Relaxed surfaces of YNi6Si6 (P-4b2)

Miller indices refer to the conventional cell with roughly a = 7.7 Å, c = 11.1 Å. A slab's termination, or an adsorbate's site, needn't be the most stable one. Unless it was free, the lattice is the bulk crystal's, which may come from another functional.

A (001) slab (24 Ni, 24 Si and 4 Y atoms), relaxed in r2SCAN:
52
Lattice="7.6745 0 0 0 7.6745 0 0 0 26.3917" pbc="T T F"
Y 3.837 0 8.036
Si 0.997 0.78 8.485
Si 4.851 3.056 8.477
Si 2.823 4.618 8.477
Si 6.678 6.894 8.485
Ni 6.414 1.379 9.043
Ni 1.261 6.295 9.043
Ni 2.59 2.44 9.077
Ni 5.084 5.234 9.077
Si 0.518 2.232 10.323
Si 7.156 5.442 10.323
Si 4.383 1.691 10.408
Si 3.291 5.983 10.408
Ni 2.411 0.414 10.499
Ni 6.181 3.389 10.469
Ni 1.494 4.285 10.469
Ni 5.263 7.26 10.499
Si 6.396 1.233 11.721
Si 2.519 2.606 11.708
Si 5.155 5.068 11.708
Si 1.278 6.441 11.721
Ni 0.944 1.022 12.385
Ni 4.781 2.81 12.417
Ni 2.894 4.865 12.417
Ni 6.73 6.652 12.385
Y 3.837 0 13.212
Y 0 3.837 13.179
Ni 6.652 0.944 14.006
Ni 2.81 2.894 13.975
Ni 4.865 4.781 13.975
Ni 1.022 6.73 14.006
Si 1.233 1.278 14.671
Si 5.068 2.519 14.683
Si 2.606 5.155 14.683
Si 6.441 6.396 14.671
Ni 3.389 1.494 15.922
Ni 7.26 2.411 15.892
Ni 0.414 5.263 15.892
Ni 4.285 6.181 15.922
Si 1.691 3.291 15.984
Si 5.983 4.383 15.984
Si 5.442 0.518 16.069
Si 2.232 7.156 16.069
Ni 1.379 1.261 17.348
Ni 5.234 2.59 17.314
Ni 2.44 5.084 17.314
Ni 6.295 6.414 17.348
Si 6.894 0.997 17.907
Si 3.056 2.823 17.915
Si 4.618 4.851 17.915
Si 0.78 6.678 17.907
Y 0 3.837 18.356

A (001) slab with H added as an adsorbate (1 H, 24 Ni, 24 Si and 4 Y atoms), relaxed in r2SCAN with the first 27 atoms held:
53
Lattice="7.6745 0 0 0 7.6745 0 0 0 26.3917" pbc="T T F"
Y 3.837 0 6.786
Si 0.997 0.78 7.235
Si 4.851 3.056 7.227
Si 2.823 4.618 7.227
Si 6.678 6.894 7.235
Ni 6.414 1.379 7.793
Ni 2.59 2.44 7.827
Ni 5.084 5.234 7.827
Ni 1.261 6.295 7.793
Si 0.518 2.232 9.073
Si 7.156 5.442 9.073
Ni 2.411 0.414 9.249
Si 4.383 1.691 9.158
Ni 6.181 3.389 9.219
Ni 1.494 4.285 9.219
Si 3.291 5.983 9.158
Ni 5.263 7.26 9.249
Si 6.396 1.233 10.471
Si 2.519 2.606 10.458
Si 5.155 5.068 10.458
Si 1.278 6.441 10.471
Ni 0.944 1.022 11.135
Ni 6.73 6.652 11.135
Ni 4.781 2.81 11.167
Ni 2.894 4.865 11.167
Y 0 3.837 11.929
Y 3.837 0 11.962
Ni 6.649 0.948 12.744
Ni 2.811 2.887 12.749
Ni 4.855 4.783 12.718
Ni 1.023 6.729 12.745
Si 1.221 1.284 13.421
Si 5.068 2.525 13.437
Si 2.603 5.14 13.442
Si 6.44 6.403 13.414
Ni 7.234 2.44 14.611
Ni 0.419 5.256 14.626
Ni 3.412 1.479 14.704
Si 5.975 4.408 14.728
Ni 4.293 6.206 14.652
Si 5.473 0.534 14.828
Si 1.686 3.277 14.782
Si 2.234 7.137 14.795
Ni 1.314 1.216 15.934
Ni 2.452 5.097 16.029
Ni 5.259 2.621 16.051
Ni 6.306 6.416 16.071
Si 0.78 6.69 16.648
Si 6.887 1.014 16.693
Si 3.121 2.863 16.668
Si 4.633 4.896 16.67
Y 7.671 3.86 17.101
H 2.54 2.653 18.054

A (001) slab with H added as an adsorbate (1 H, 24 Ni, 24 Si and 4 Y atoms), relaxed in r2SCAN with the first 27 atoms held:
53
Lattice="7.6745 0 0 0 7.6745 0 0 0 26.3917" pbc="T T F"
Y 3.837 0 6.786
Si 0.997 0.78 7.235
Si 4.851 3.056 7.227
Si 2.823 4.618 7.227
Si 6.678 6.894 7.235
Ni 6.414 1.379 7.793
Ni 2.59 2.44 7.827
Ni 5.084 5.234 7.827
Ni 1.261 6.295 7.793
Si 0.518 2.232 9.073
Si 7.156 5.442 9.073
Ni 2.411 0.414 9.249
Si 4.383 1.691 9.158
Ni 6.181 3.389 9.219
Ni 1.494 4.285 9.219
Si 3.291 5.983 9.158
Ni 5.263 7.26 9.249
Si 6.396 1.233 10.471
Si 2.519 2.606 10.458
Si 5.155 5.068 10.458
Si 1.278 6.441 10.471
Ni 0.944 1.022 11.135
Ni 6.73 6.652 11.135
Ni 4.781 2.81 11.167
Ni 2.894 4.865 11.167
Y 0 3.837 11.929
Y 3.837 0 11.962
Ni 2.815 2.898 12.727
Ni 4.86 4.776 12.728
Ni 6.651 0.944 12.759
Ni 1.017 6.735 12.757
Si 1.239 1.278 13.408
Si 5.065 2.516 13.434
Si 2.6 5.156 13.433
Si 6.438 6.392 13.42
Ni 7.272 2.408 14.646
Ni 0.42 5.267 14.646
Ni 3.375 1.474 14.666
Si 1.677 3.291 14.728
Si 5.976 4.388 14.738
Ni 4.269 6.187 14.671
Si 5.434 0.511 14.814
Si 2.206 7.144 14.837
Ni 5.251 2.583 16.035
Ni 1.369 1.252 16.139
Ni 2.448 5.066 16.068
Ni 6.308 6.416 16.062
Si 3.12 2.88 16.574
Si 6.872 0.985 16.654
Si 4.645 4.893 16.693
Si 0.778 6.653 16.695
Y 7.654 3.842 17.108
H 2.036 2.132 17.53

A (001) slab with H added as an adsorbate (1 H, 24 Ni, 24 Si and 4 Y atoms), relaxed in r2SCAN with the first 27 atoms held:
53
Lattice="7.6745 0 0 0 7.6745 0 0 0 26.3917" pbc="T T F"
Y 3.837 0 6.786
Si 0.997 0.78 7.235
Si 4.851 3.056 7.227
Si 2.823 4.618 7.227
Si 6.678 6.894 7.235
Ni 6.414 1.379 7.793
Ni 2.59 2.44 7.827
Ni 5.084 5.234 7.827
Ni 1.261 6.295 7.793
Si 0.518 2.232 9.073
Si 7.156 5.442 9.073
Ni 2.411 0.414 9.249
Si 4.383 1.691 9.158
Ni 6.181 3.389 9.219
Ni 1.494 4.285 9.219
Si 3.291 5.983 9.158
Ni 5.263 7.26 9.249
Si 6.396 1.233 10.471
Si 2.519 2.606 10.458
Si 5.155 5.068 10.458
Si 1.278 6.441 10.471
Ni 0.944 1.022 11.135
Ni 6.73 6.652 11.135
Ni 4.781 2.81 11.167
Ni 2.894 4.865 11.167
Y 0 3.837 11.929
Y 3.837 0 11.962
Ni 2.807 2.894 12.726
Ni 4.863 4.779 12.726
Ni 6.657 0.937 12.76
Ni 1.022 6.729 12.757
Si 1.234 1.277 13.425
Si 5.072 2.51 13.428
Si 2.606 5.151 13.423
Si 6.443 6.392 13.423
Ni 7.261 2.416 14.643
Ni 0.423 5.254 14.65
Ni 3.389 1.497 14.671
Si 1.701 3.29 14.747
Si 5.981 4.377 14.726
Ni 4.28 6.172 14.682
Si 5.442 0.512 14.826
Si 2.251 7.156 14.802
Ni 5.222 2.587 16.041
Ni 1.36 1.262 16.076
Ni 2.456 5.065 16.097
Ni 6.285 6.396 16.092
Si 0.724 6.727 16.548
Si 6.864 1.03 16.684
Si 3.052 2.785 16.689
Si 4.64 4.821 16.677
Y 7.668 3.838 17.111
H 1.616 5.749 17.51

A (001) slab with S added as an adsorbate (24 Ni, 1 S, 24 Si and 4 Y atoms), relaxed in r2SCAN with the first 27 atoms held:
53
Lattice="7.6745 0 0 0 7.6745 0 0 0 26.3917" pbc="T T F"
Y 3.837 0 6.786
Si 0.997 0.78 7.235
Si 4.851 3.056 7.227
Si 2.823 4.618 7.227
Si 6.678 6.894 7.235
Ni 6.414 1.379 7.793
Ni 2.59 2.44 7.827
Ni 5.084 5.234 7.827
Ni 1.261 6.295 7.793
Si 0.518 2.232 9.073
Si 7.156 5.442 9.073
Ni 2.411 0.414 9.249
Si 4.383 1.691 9.158
Ni 6.181 3.389 9.219
Ni 1.494 4.285 9.219
Si 3.291 5.983 9.158
Ni 5.263 7.26 9.249
Si 6.396 1.233 10.471
Si 2.519 2.606 10.458
Si 5.155 5.068 10.458
Si 1.278 6.441 10.471
Ni 0.944 1.022 11.135
Ni 6.73 6.652 11.135
Ni 4.781 2.81 11.167
Ni 2.894 4.865 11.167
Y 0 3.837 11.929
Y 3.837 0 11.962
Ni 2.818 2.903 12.722
Ni 4.864 4.784 12.732
Ni 6.648 0.94 12.756
Ni 1.033 6.727 12.756
Si 1.232 1.29 13.41
Si 5.081 2.53 13.437
Si 2.61 5.149 13.436
Si 6.446 6.4 13.427
Ni 7.262 2.42 14.628
Ni 0.397 5.26 14.644
Ni 3.396 1.507 14.654
Si 1.682 3.296 14.737
Ni 4.306 6.167 14.696
Si 5.446 0.518 14.83
Si 5.985 4.398 14.755
Si 2.28 7.177 14.772
Ni 5.221 2.598 16.023
Ni 2.412 5.093 16.042
Ni 1.385 1.262 16.07
Ni 6.331 6.463 16.148
Si 6.91 1.055 16.64
Si 0.839 6.72 16.579
Si 3.036 2.778 16.666
Si 4.52 4.789 16.654
Y 7.636 3.875 17.173
S 5.736 5.544 18.228
